Relaxed structures: R-3c AlF3(10-14) on P-31m Li2ZrF6(10-10)

2 cells of AlF3(10-14) on 3 of Li2ZrF6(10-10), with [1-210] along [1-210]; the film is strained by +2.3% and −0.1% in the plane and −0.8% along its normal. The learned potential PET-MAD placed the film on the substrate, for up to three pairs of terminations. DFT then relaxed up to 6 Å on each side of the interface, with the rest of the substrate held and the rest of the film rigid, and the same atoms of each slab alone.

The interface (32 Al, 186 F, 30 Li and 15 Zr atoms), relaxed in r2SCAN+rVV10:
263
Lattice="0 4.9053 0 -13.8316 0 0 0 0 53.76" pbc="T T F"
F -12.611 0.965 6.526
F -8 0.965 6.526
F -3.39 0.965 6.526
F -10.45 3.938 6.526
F -5.839 3.938 6.526
F -1.228 3.938 6.526
Li -9.222 2.456 6.69
Li -4.612 2.456 6.69
Li -0.001 2.456 6.69
Zr -11.528 0.001 7.918
Zr -6.917 0.001 7.918
Zr -2.307 0.001 7.918
F -10.293 1.601 7.948
F -5.682 1.601 7.948
F -1.072 1.601 7.948
F -12.763 3.304 7.951
F -8.152 3.304 7.951
F -3.542 3.304 7.951
F -12.707 0.809 9.36
F -8.097 0.809 9.36
F -3.486 0.809 9.36
Li -9.222 2.457 9.418
Li -4.611 2.457 9.418
Li 0 2.457 9.418
F -10.348 4.094 9.36
F -5.737 4.094 9.36
F -1.127 4.094 9.36
Li -9.222 0 10.8
Li -4.612 0 10.8
Li -0.001 0 10.8
F -10.343 1.637 10.808
F -5.732 1.637 10.808
F -1.122 1.637 10.808
F -12.71 3.268 10.807
F -8.1 3.268 10.807
F -3.489 3.268 10.807
F -12.717 0.816 12.232
F -8.106 0.816 12.232
F -3.496 0.816 12.232
Zr -11.526 2.453 12.232
Zr -6.916 2.453 12.232
Zr -2.305 2.453 12.232
F -10.336 4.089 12.232
F -5.725 4.089 12.232
F -1.115 4.089 12.232
Li -9.221 0 13.648
Li -4.61 0 13.648
Li 0 0 13.648
F -10.336 1.635 13.649
F -5.725 1.635 13.649
F -1.115 1.635 13.649
F -12.717 3.271 13.649
F -8.106 3.271 13.649
F -3.496 3.271 13.649
F -12.717 0.818 15.063
F -8.106 0.818 15.063
F -3.496 0.818 15.063
Li -9.221 2.453 15.064
Li -4.61 2.453 15.064
Li 0 2.453 15.064
F -10.336 4.087 15.063
F -5.725 4.087 15.063
F -1.115 4.087 15.063
Zr -11.526 0 16.48
Zr -6.916 0 16.48
Zr -2.305 0 16.48
F -10.336 1.636 16.48
F -5.725 1.636 16.48
F -1.115 1.636 16.48
F -12.717 3.269 16.48
F -8.106 3.269 16.48
F -3.496 3.269 16.48
F -12.717 0.818 17.897
F -8.106 0.818 17.897
F -3.496 0.818 17.897
Li -9.221 2.453 17.896
Li -4.61 2.453 17.896
Li 0 2.453 17.896
F -10.336 4.087 17.897
F -5.725 4.087 17.897
F -1.115 4.087 17.897
Li -9.221 0 19.312
Li -4.61 0 19.312
Li 0 0 19.312
F -10.336 1.635 19.311
F -5.725 1.635 19.311
F -1.115 1.635 19.311
F -12.717 3.271 19.311
F -8.106 3.271 19.311
F -3.496 3.271 19.311
F -12.717 0.816 20.728
F -8.106 0.816 20.728
F -3.496 0.816 20.728
Zr -11.526 2.453 20.728
Zr -6.916 2.453 20.728
Zr -2.305 2.453 20.728
F -10.336 4.089 20.728
F -5.725 4.089 20.728
F -1.115 4.089 20.728
F -5.671 1.637 22.071
F -10.338 1.661 22.146
F -8.146 3.267 22.103
Li -4.692 4.888 22.058
Li -9.183 0.029 22.238
Li -0.009 0.042 22.211
F -1.137 1.635 22.17
F -12.678 3.294 22.197
F -3.478 3.282 22.152
F -3.53 0.69 23.42
Li -4.677 2.449 23.438
F -5.782 4.104 23.439
F -7.886 0.814 23.495
Li -9.094 2.432 23.547
Li -13.458 2.67 23.849
F -1.127 4.016 23.793
F -10.311 4.373 23.926
F -12.73 0.94 24.055
F -5.737 1.816 24.804
F -3.199 2.728 24.795
F -8.007 3.33 24.848
F -10.388 1.913 24.864
Zr -2.672 4.651 24.894
Zr -6.772 0.04 25.033
F -12.482 3.506 25.223
Zr -11.386 0.257 25.407
F -1.394 1.058 25.62
F -4.675 4.523 25.615
F -8.356 0.81 25.942
Li -9.097 2.448 26.184
Li -4.919 2.386 26.497
F -10.084 3.897 26.799
F -12.933 0.651 26.871
F -2.597 3.927 26.935
F -6.745 3.671 27.001
F -6.16 1.071 27.069
Li -1.476 2.182 27.163
F -10.509 1.225 27.321
F -3.411 1.367 27.359
F -0.149 3.34 27.574
F -8.265 0.305 28.416
F -1.299 0.562 28.404
F -4.729 4.287 28.378
Al -13.419 4.75 28.425
Al -10.019 4.791 28.412
Al -6.494 4.821 28.36
Al -3.04 4.887 28.417
F -11.715 4.242 28.598
F -13.038 1.37 29.401
F -9.561 3.313 29.36
F -2.615 3.408 29.397
F -6.1 1.25 29.493
F -6.757 3.682 29.724
F -10.208 0.908 29.88
F -3.322 0.952 29.887
F -13.738 3.867 29.988
F -8.104 1.892 30.905
F -1.201 1.895 30.897
Al -6.375 2.35 30.88
Al -13.295 2.369 30.886
Al -9.837 2.363 30.88
Al -2.915 2.394 30.897
F -11.562 2.827 30.892
F -4.648 2.856 30.865
F -12.916 0.914 31.896
F -5.979 0.946 31.928
F -9.456 3.829 31.878
F -2.542 3.843 31.887
F -6.64 3.411 32.314
F -10.093 1.369 32.368
F -3.192 1.382 32.372
F -13.551 3.353 32.394
F -7.984 0.403 33.364
F -1.068 0.403 33.364
F -11.44 4.347 33.374
F -4.524 4.347 33.374
Al -13.171 4.825 33.374
Al -9.712 4.825 33.374
Al -6.256 4.825 33.374
Al -2.796 4.825 33.374
F -12.78 1.376 34.368
F -5.864 1.376 34.368
F -9.31 3.362 34.367
F -2.394 3.362 34.367
F -9.97 0.919 34.851
F -3.054 0.919 34.851
F -13.431 3.833 34.854
F -6.515 3.833 34.854
F -7.84 1.895 35.848
F -0.924 1.895 35.848
Al -13.027 2.373 35.848
Al -9.571 2.372 35.848
Al -6.111 2.373 35.848
Al -2.655 2.372 35.848
F -11.299 2.856 35.839
F -4.383 2.856 35.839
F -12.626 0.909 36.841
F -5.71 0.909 36.841
F -9.18 3.829 36.842
F -2.264 3.829 36.842
F -9.83 1.381 37.328
F -2.914 1.381 37.328
F -13.285 3.372 37.325
F -6.369 3.372 37.325
F -7.699 0.403 38.313
F -0.783 0.403 38.313
F -11.155 4.347 38.322
F -4.239 4.347 38.322
Al -12.886 4.825 38.322
Al -9.427 4.825 38.322
Al -5.971 4.825 38.322
Al -2.511 4.825 38.322
F -12.495 1.376 39.316
F -5.579 1.376 39.316
F -9.025 3.362 39.315
F -2.11 3.362 39.315
F -9.685 0.919 39.8
F -2.769 0.919 39.8
F -13.146 3.833 39.803
F -6.23 3.833 39.803
F -7.555 1.895 40.796
F -0.639 1.895 40.796
Al -12.742 2.373 40.797
Al -9.286 2.372 40.796
Al -5.826 2.373 40.797
Al -2.37 2.372 40.796
F -11.014 2.856 40.787
F -4.098 2.856 40.787
F -12.347 0.905 41.787
F -5.431 0.905 41.787
F -8.889 3.837 41.791
F -1.974 3.837 41.791
F -9.544 1.406 42.304
F -2.628 1.406 42.304
F -12.997 3.344 42.302
F -6.082 3.344 42.302
F -7.413 0.409 43.247
F -0.497 0.409 43.247
F -10.872 4.343 43.247
F -3.956 4.343 43.247
Al -12.608 4.809 43.273
Al -9.148 4.846 43.275
Al -5.692 4.809 43.273
Al -2.232 4.846 43.275
F -12.169 1.322 44.261
F -5.254 1.322 44.261
F -8.69 3.438 44.275
F -1.774 3.438 44.275
F -9.415 0.869 44.822
F -2.499 0.869 44.822
F -12.86 3.88 44.82
F -5.944 3.88 44.82
F -7.276 1.897 45.546
F -0.36 1.897 45.546
F -10.736 2.865 45.533
F -3.821 2.865 45.533
Al -12.46 2.359 45.674
Al -9.008 2.386 45.676
Al -5.545 2.359 45.674
Al -2.092 2.386 45.676
F -12.276 1.783 47.206
F -5.36 1.783 47.206
F -8.848 2.899 47.232
F -1.932 2.899 47.232

The strained slab of R-3c AlF3(10-14) alone (32 Al and 96 F atoms), relaxed in r2SCAN+rVV10:
128
Lattice="0 4.9053 0 -13.8316 0 0 0 0 33.6" pbc="T T F"
F -10.203 0.663 6.758
F -3.292 0.669 6.756
F -13.659 4.106 6.754
F -6.743 4.1 6.754
Al -13.448 4.792 8.228
Al -6.532 4.792 8.226
Al -9.991 4.872 8.227
Al -3.076 4.876 8.223
F -8.254 0.411 8.338
F -1.337 0.411 8.334
F -11.711 4.345 8.339
F -4.795 4.348 8.333
F -13.045 1.422 9.071
F -6.125 1.42 9.07
F -9.588 3.338 9.073
F -2.674 3.342 9.07
F -10.288 0.979 9.646
F -3.373 0.979 9.644
F -13.748 3.777 9.645
F -6.833 3.78 9.645
F -8.124 1.899 10.642
F -1.208 1.902 10.642
Al -13.302 2.356 10.62
Al -9.846 2.402 10.621
Al -6.387 2.356 10.618
Al -2.931 2.404 10.618
F -11.582 2.862 10.642
F -4.667 2.863 10.644
F -12.911 0.895 11.59
F -5.995 0.896 11.591
F -9.458 3.864 11.592
F -2.544 3.864 11.592
F -10.107 1.4 12.112
F -3.187 1.4 12.108
F -13.562 3.363 12.109
F -6.644 3.362 12.108
F -7.984 0.412 13.085
F -1.068 0.412 13.085
F -11.441 4.356 13.095
F -4.525 4.356 13.095
Al -13.172 4.834 13.095
Al -9.712 4.834 13.095
Al -6.256 4.834 13.095
Al -2.796 4.834 13.095
F -12.781 1.385 14.089
F -5.865 1.385 14.089
F -9.311 3.371 14.088
F -2.395 3.371 14.088
F -9.97 0.928 14.572
F -3.054 0.928 14.572
F -13.431 3.842 14.575
F -6.515 3.842 14.575
F -7.84 1.904 15.569
F -0.925 1.904 15.569
Al -13.028 2.381 15.569
Al -9.571 2.381 15.569
Al -6.112 2.381 15.569
Al -2.656 2.381 15.569
F -11.299 2.865 15.559
F -4.384 2.865 15.559
F -12.626 0.918 16.562
F -5.71 0.918 16.562
F -9.18 3.838 16.563
F -2.264 3.838 16.563
F -9.831 1.39 17.049
F -2.915 1.39 17.049
F -13.286 3.381 17.046
F -6.37 3.381 17.046
F -7.699 0.412 18.034
F -0.783 0.412 18.034
F -11.156 4.356 18.043
F -4.24 4.356 18.043
Al -12.887 4.834 18.043
Al -9.427 4.834 18.043
Al -5.971 4.834 18.043
Al -2.512 4.834 18.043
F -12.496 1.385 19.037
F -5.58 1.385 19.037
F -9.026 3.371 19.036
F -2.11 3.371 19.036
F -9.685 0.928 19.52
F -2.769 0.928 19.52
F -13.146 3.842 19.523
F -6.23 3.842 19.523
F -7.555 1.904 20.517
F -0.64 1.904 20.517
Al -12.743 2.381 20.517
Al -9.287 2.381 20.517
Al -5.827 2.381 20.517
Al -2.371 2.381 20.517
F -11.014 2.865 20.508
F -4.099 2.865 20.508
F -12.347 0.914 21.508
F -5.432 0.914 21.508
F -8.89 3.846 21.512
F -1.974 3.846 21.512
F -9.544 1.415 22.025
F -2.628 1.415 22.025
F -12.998 3.353 22.023
F -6.082 3.353 22.023
F -7.413 0.418 22.968
F -0.498 0.418 22.968
F -10.872 4.352 22.968
F -3.956 4.352 22.968
Al -12.608 4.818 22.994
Al -5.692 4.818 22.994
Al -9.149 4.854 22.996
Al -2.233 4.854 22.996
F -12.17 1.331 23.982
F -5.254 1.331 23.982
F -8.691 3.447 23.996
F -1.775 3.447 23.996
F -9.416 0.878 24.543
F -2.5 0.878 24.543
F -12.86 3.889 24.541
F -5.944 3.889 24.541
F -7.276 1.906 25.267
F -0.36 1.906 25.267
F -10.737 2.873 25.254
F -3.821 2.873 25.254
Al -12.461 2.368 25.395
Al -9.008 2.395 25.397
Al -5.545 2.368 25.395
Al -2.092 2.395 25.397
F -12.276 1.792 26.927
F -5.36 1.792 26.927
F -8.848 2.908 26.953
F -1.932 2.908 26.953

The interface (32 Al, 186 F, 30 Li and 15 Zr atoms), relaxed in r2SCAN+rVV10:
263
Lattice="0 4.9053 0 -13.8316 0 0 0 0 56" pbc="T T F"
F -12.611 0.965 7.435
F -8 0.965 7.435
F -3.39 0.965 7.435
F -10.45 3.938 7.435
F -5.839 3.938 7.435
F -1.228 3.938 7.435
Li -9.222 2.456 7.599
Li -4.612 2.456 7.599
Li -0.001 2.456 7.599
Zr -11.528 0.001 8.828
Zr -6.917 0.001 8.828
Zr -2.307 0.001 8.828
F -10.293 1.601 8.857
F -5.682 1.601 8.857
F -1.072 1.601 8.857
F -12.763 3.304 8.86
F -8.152 3.304 8.86
F -3.542 3.304 8.86
F -12.707 0.809 10.269
F -8.097 0.809 10.269
F -3.486 0.809 10.269
Li -9.222 2.457 10.327
Li -4.611 2.457 10.327
Li 0 2.457 10.327
F -10.348 4.094 10.269
F -5.737 4.094 10.269
F -1.127 4.094 10.269
Li -9.222 0 11.71
Li -4.612 0 11.71
Li -0.001 0 11.71
F -10.343 1.637 11.717
F -5.732 1.637 11.717
F -1.122 1.637 11.717
F -12.71 3.268 11.716
F -8.1 3.268 11.716
F -3.489 3.268 11.716
F -12.717 0.816 13.141
F -8.106 0.816 13.141
F -3.496 0.816 13.141
Zr -11.526 2.453 13.141
Zr -6.916 2.453 13.141
Zr -2.305 2.453 13.141
F -10.336 4.089 13.141
F -5.725 4.089 13.141
F -1.115 4.089 13.141
Li -9.221 0 14.557
Li -4.61 0 14.557
Li 0 0 14.557
F -10.336 1.635 14.558
F -5.725 1.635 14.558
F -1.115 1.635 14.558
F -12.717 3.271 14.558
F -8.106 3.271 14.558
F -3.496 3.271 14.558
F -12.717 0.818 15.972
F -8.106 0.818 15.972
F -3.496 0.818 15.972
Li -9.221 2.453 15.973
Li -4.61 2.453 15.973
Li 0 2.453 15.973
F -10.336 4.087 15.972
F -5.725 4.087 15.972
F -1.115 4.087 15.972
Zr -11.526 0 17.389
Zr -6.916 0 17.389
Zr -2.305 0 17.389
F -10.336 1.636 17.389
F -5.725 1.636 17.389
F -1.115 1.636 17.389
F -12.717 3.269 17.389
F -8.106 3.269 17.389
F -3.496 3.269 17.389
F -12.717 0.818 18.806
F -8.106 0.818 18.806
F -3.496 0.818 18.806
Li -9.221 2.453 18.805
Li -4.61 2.453 18.805
Li 0 2.453 18.805
F -10.336 4.087 18.806
F -5.725 4.087 18.806
F -1.115 4.087 18.806
Li -9.221 0 20.221
Li -4.61 0 20.221
Li 0 0 20.221
F -10.336 1.635 20.22
F -5.725 1.635 20.22
F -1.115 1.635 20.22
F -12.717 3.271 20.22
F -8.106 3.271 20.22
F -3.496 3.271 20.22
F -12.717 0.816 21.637
F -8.106 0.816 21.637
F -3.496 0.816 21.637
Zr -11.526 2.453 21.637
Zr -6.916 2.453 21.637
Zr -2.305 2.453 21.637
F -10.336 4.089 21.637
F -5.725 4.089 21.637
F -1.115 4.089 21.637
F -5.702 1.647 23.036
F -12.731 3.255 23.05
F -8.124 3.275 23.032
Li -9.222 0.013 23.064
Li -4.609 0.004 23.089
F -10.365 1.639 23.067
F -1.132 1.617 23.065
F -3.466 3.266 23.078
Li -13.827 4.893 23.067
F -8.134 0.845 24.439
Li -9.221 2.465 24.441
Li -13.827 2.412 24.457
Li -4.605 2.475 24.49
F -1.131 4.027 24.515
F -10.397 4.111 24.515
F -5.715 4.112 24.469
F -12.777 0.783 24.574
F -3.446 0.794 24.638
F -5.683 1.663 25.786
F -12.701 3.214 25.843
F -8.079 3.31 25.823
Zr -6.904 0.084 25.883
F -10.479 1.675 25.913
F -1.066 1.535 26.012
F -3.527 3.256 25.993
Zr -2.237 4.799 25.989
Zr -11.542 4.863 25.974
Li -9.214 2.525 27.09
F -8.164 0.882 27.19
Li -13.77 2.503 27.218
F -1.047 3.873 27.249
F -10.251 4.199 27.262
F -5.825 4.176 27.352
Li -4.622 2.758 27.475
F -12.743 0.413 27.712
F -2.938 0.434 27.893
F -5.878 1.723 28.301
F -12.61 2.624 28.585
F -9.753 2.328 28.768
F -3.26 2.635 28.799
F -0.884 1.362 29.276
Al -12.877 1.159 29.472
Al -2.694 1.185 29.573
F -11.171 0.544 29.652
F -7.78 1.37 29.816
F -4.395 0.573 29.92
Al -9.537 1.119 29.9
Al -6.016 1.216 29.884
F -2.246 4.624 30.62
F -5.712 2.693 30.741
F -9.144 4.462 30.664
F -13.239 4.709 30.689
F -12.658 2.211 30.933
F -2.741 2.139 31.15
F -6.372 0.137 31.251
F -9.789 2.048 31.356
Al -12.87 3.572 32.077
Al -2.479 3.628 32.126
F -11.136 4.064 32.083
F -7.686 3.132 32.241
F -0.761 3.191 32.198
Al -9.425 3.59 32.229
F -4.226 4.052 32.208
Al -5.947 3.617 32.258
F -9.041 0.178 33.172
F -2.141 0.163 33.182
F -5.575 2.13 33.185
F -12.461 2.299 33.305
F -13.104 4.764 33.463
F -2.756 2.609 33.642
F -9.685 2.654 33.726
F -6.23 4.597 33.714
F -11.025 0.69 34.672
F -4.109 0.69 34.672
Al -12.756 1.167 34.672
Al -9.297 1.167 34.673
Al -5.841 1.167 34.672
Al -2.381 1.167 34.673
F -7.569 1.65 34.663
F -0.653 1.65 34.663
F -12.365 2.623 35.666
F -5.449 2.623 35.666
F -8.895 4.609 35.666
F -1.98 4.609 35.666
F -13.016 0.176 36.153
F -6.1 0.176 36.153
F -9.555 2.167 36.15
F -2.639 2.167 36.15
F -7.425 3.142 37.147
F -0.509 3.142 37.147
Al -12.612 3.62 37.147
Al -9.156 3.62 37.147
Al -5.697 3.62 37.147
Al -2.24 3.62 37.147
F -10.884 4.103 37.137
F -3.968 4.103 37.137
F -8.765 0.171 38.141
F -1.849 0.171 38.141
F -12.211 2.157 38.14
F -5.295 2.157 38.14
F -9.415 2.628 38.627
F -2.499 2.628 38.627
F -12.87 4.619 38.624
F -5.954 4.619 38.624
F -10.74 0.69 39.62
F -3.825 0.69 39.62
Al -12.472 1.167 39.62
Al -9.012 1.167 39.621
Al -5.556 1.167 39.62
Al -2.096 1.167 39.621
F -7.284 1.65 39.611
F -0.368 1.65 39.611
F -12.08 2.623 40.615
F -5.164 2.623 40.615
F -8.61 4.609 40.614
F -1.695 4.609 40.614
F -12.731 0.176 41.101
F -5.815 0.176 41.101
F -9.27 2.167 41.098
F -2.354 2.167 41.098
F -7.14 3.142 42.095
F -0.224 3.142 42.095
Al -12.327 3.62 42.095
Al -8.871 3.62 42.095
Al -5.412 3.62 42.095
Al -1.955 3.62 42.095
F -10.599 4.103 42.085
F -3.683 4.103 42.085
F -8.476 0.18 43.087
F -1.561 0.18 43.087
F -11.929 2.158 43.091
F -5.013 2.158 43.091
F -9.132 2.651 43.6
F -2.216 2.651 43.6
F -12.585 4.593 43.597
F -5.669 4.593 43.597
F -10.456 0.682 44.545
F -3.54 0.682 44.545
F -6.999 1.656 44.54
F -0.083 1.656 44.54
Al -12.193 1.15 44.572
Al -5.277 1.15 44.572
Al -8.734 1.187 44.571
Al -1.818 1.187 44.571
F -11.75 2.555 45.579
F -4.834 2.555 45.579
F -8.286 4.679 45.565
F -1.37 4.679 45.565
F -12.46 0.216 46.113
F -5.544 0.216 46.113
F -8.994 2.116 46.115
F -2.078 2.116 46.115
F -13.786 3.129 46.841
F -6.87 3.129 46.841
F -10.328 4.095 46.829
F -3.412 4.095 46.829
Al -12.058 3.607 46.976
Al -8.595 3.638 46.969
Al -5.142 3.607 46.976
Al -1.679 3.638 46.969
F -11.905 3.149 48.546
F -4.989 3.149 48.546
F -8.432 4.192 48.51
F -1.517 4.192 48.51

The strained slab of R-3c AlF3(10-14) alone (32 Al and 96 F atoms), relaxed in r2SCAN+rVV10:
128
Lattice="0 4.9053 0 -13.8316 0 0 0 0 33.6" pbc="T T F"
F -13.238 0.458 6.735
F -6.319 0.466 6.732
F -9.776 1.88 6.732
F -2.862 1.889 6.735
Al -13.033 1.137 8.214
Al -6.116 1.138 8.214
Al -9.574 1.206 8.213
Al -2.658 1.208 8.213
F -11.297 0.688 8.332
F -4.38 0.688 8.331
F -7.838 1.658 8.335
F -0.922 1.658 8.336
F -12.629 2.667 9.063
F -5.712 2.668 9.062
F -9.173 4.581 9.062
F -2.258 4.582 9.061
F -13.331 0.12 9.633
F -6.415 0.12 9.632
F -9.873 2.225 9.63
F -2.957 2.226 9.63
F -7.708 3.142 10.636
F -0.792 3.145 10.637
Al -12.887 3.603 10.61
Al -9.43 3.645 10.609
Al -5.972 3.603 10.609
Al -2.514 3.647 10.609
F -11.165 4.106 10.637
F -4.251 4.107 10.636
F -9.042 0.202 11.581
F -2.122 0.203 11.581
F -12.494 2.141 11.579
F -5.579 2.141 11.579
F -9.688 2.643 12.099
F -2.772 2.643 12.099
F -13.143 4.605 12.102
F -6.228 4.606 12.1
F -11.024 0.695 13.083
F -4.108 0.695 13.083
Al -12.755 1.172 13.083
Al -9.296 1.172 13.083
Al -5.84 1.172 13.083
Al -2.38 1.172 13.083
F -7.567 1.655 13.074
F -0.652 1.655 13.074
F -12.364 2.629 14.077
F -5.448 2.629 14.077
F -8.894 4.614 14.076
F -1.978 4.614 14.076
F -13.014 0.181 14.563
F -6.099 0.181 14.563
F -9.553 2.172 14.56
F -2.638 2.172 14.56
F -10.883 4.108 15.548
F -3.967 4.108 15.548
F -7.424 3.147 15.557
F -0.508 3.147 15.557
Al -12.611 3.625 15.557
Al -9.155 3.625 15.557
Al -5.695 3.625 15.557
Al -2.239 3.625 15.557
F -8.764 0.176 16.551
F -1.848 0.176 16.551
F -12.21 2.162 16.55
F -5.294 2.162 16.55
F -9.414 2.633 17.038
F -2.498 2.633 17.038
F -12.869 4.624 17.035
F -5.953 4.624 17.035
F -10.739 0.695 18.031
F -3.824 0.695 18.031
Al -12.47 1.172 18.031
Al -9.011 1.172 18.032
Al -5.555 1.172 18.031
Al -2.095 1.172 18.032
F -7.282 1.655 18.022
F -0.367 1.655 18.022
F -12.079 2.629 19.025
F -5.163 2.629 19.025
F -8.609 4.614 19.024
F -1.694 4.614 19.024
F -12.729 0.181 19.512
F -5.814 0.181 19.512
F -9.269 2.172 19.509
F -2.353 2.172 19.509
F -7.139 3.147 20.505
F -0.223 3.147 20.505
Al -12.326 3.625 20.506
Al -8.87 3.625 20.505
Al -5.41 3.625 20.506
Al -1.954 3.625 20.505
F -10.598 4.108 20.496
F -3.682 4.108 20.496
F -8.475 0.185 21.497
F -1.56 0.185 21.497
F -11.928 2.163 21.502
F -5.012 2.163 21.502
F -9.131 2.656 22.01
F -2.215 2.656 22.01
F -12.584 4.598 22.008
F -5.668 4.598 22.008
F -10.455 0.687 22.956
F -3.539 0.687 22.956
Al -12.192 1.155 22.983
Al -8.733 1.192 22.981
Al -5.276 1.155 22.983
Al -1.817 1.192 22.981
F -6.998 1.661 22.951
F -0.082 1.661 22.951
F -11.749 2.56 23.989
F -4.833 2.56 23.989
F -8.285 4.684 23.975
F -1.369 4.684 23.975
F -12.459 0.221 24.523
F -5.543 0.221 24.523
F -8.993 2.121 24.525
F -2.077 2.121 24.525
F -10.327 4.1 25.239
F -3.411 4.1 25.239
F -13.785 3.134 25.252
F -6.869 3.134 25.252
Al -12.057 3.612 25.386
Al -8.594 3.643 25.379
Al -5.141 3.612 25.386
Al -1.678 3.643 25.379
F -8.431 4.197 26.92
F -1.515 4.197 26.92
F -11.904 3.154 26.957
F -4.988 3.154 26.957
